Relaxed point defects in Ca3PtIr3Si4Ge2Lu3 (Cm)

Each is one defect in a periodic cell, named by the atoms that it adds and removes. Nearby atoms may have rearranged, and its site needn't be the most stable one. Unless it was free, the lattice is the bulk crystal's, which may come from another functional.

One interstitial He atom (Ca15Ge10HeIr15Lu15Pt5Si20), relaxed in r2SCAN with the lattice free:
81
Lattice="-10.4993 0 0.0034 15.749 -10.4699 -0.0051 41.9671 -20.9397 13.8993" pbc="T T T"
Si 6.536 -10.47 0.341
Si 11.762 -8.365 0.346
Si 6.531 -6.28 0.346
Si 1.281 -4.19 0.348
Si -3.987 -2.105 0.351
Pt 12.609 -10.47 1.181
Pt 7.295 -8.376 1.286
Pt 2.05 -6.28 1.296
Pt -3.199 -4.19 1.298
Pt 2.045 -2.094 1.287
Ca 14.82 -12.575 1.56
Ca 9.544 -10.47 1.552
Ca 4.321 -8.364 1.563
Ca 9.558 -6.29 1.562
Ca 4.308 -4.18 1.564
Ca 17.104 -14.668 3.494
Ca 11.893 -12.607 3.489
He 10.903 -10.47 3.536
Ca 17.105 -10.47 3.489
Ca 11.893 -8.332 3.489
Ca 6.605 -6.272 3.497
Ge 24.438 -14.675 3.569
Ge 19.149 -12.573 3.571
Ge 13.941 -10.47 3.552
Ge 8.65 -8.366 3.574
Ge 3.439 -6.265 3.576
Ca 25.409 -16.761 5.391
Ca 20.16 -14.649 5.393
Ca 14.913 -12.561 5.389
Ca 9.621 -10.47 5.405
Ca 14.913 -8.378 5.389
Ir 23.215 -18.844 6.021
Ir 28.472 -16.753 6.005
Ir 23.222 -14.656 6.007
Ir 17.966 -12.566 6.022
Ir 12.736 -10.47 6.031
Si 27.493 -18.849 6.525
Si 22.24 -16.747 6.537
Si 16.99 -14.663 6.538
Si 22.243 -12.561 6.527
Si 16.992 -10.47 6.541
Si 30.326 -20.94 7.555
Si 25.068 -18.846 7.556
Si 30.317 -16.751 7.551
Si 25.068 -14.659 7.552
Si 19.818 -12.563 7.557
Ir 29.3 -18.845 8.15
Ir 34.549 -20.94 8.158
Ir 24.05 -16.753 8.153
Ir 18.8 -14.657 8.155
Ir 24.05 -12.564 8.151
Lu 37.502 -20.94 8.545
Lu 27.002 -16.755 8.548
Lu 21.753 -14.654 8.55
Lu 32.249 -23.036 8.552
Lu 32.249 -18.844 8.552
Lu 40.422 -25.121 10.398
Ge 43.587 -25.131 10.368
Lu 35.171 -23.035 10.397
Ge 38.337 -23.032 10.371
Lu 29.926 -20.94 10.399
Ge 33.083 -20.94 10.375
Ge 27.838 -18.847 10.374
Lu 35.171 -18.845 10.397
Lu 29.923 -16.759 10.401
Ge 22.589 -16.749 10.375
Lu 42.806 -27.218 12.31
Lu 37.556 -25.132 12.312
Lu 42.809 -23.038 12.313
Lu 37.553 -20.94 12.301
Lu 32.309 -18.841 12.316
Ir 39.864 -27.219 12.498
Ir 45.114 -25.131 12.496
Ir 39.865 -23.03 12.504
Ir 34.614 -20.94 12.5
Ir 29.366 -18.85 12.508
Si 51.243 -29.314 13.263
Si 45.991 -27.222 13.271
Si 40.741 -25.128 13.273
Si 35.494 -23.035 13.268
Si 40.753 -20.94 13.275
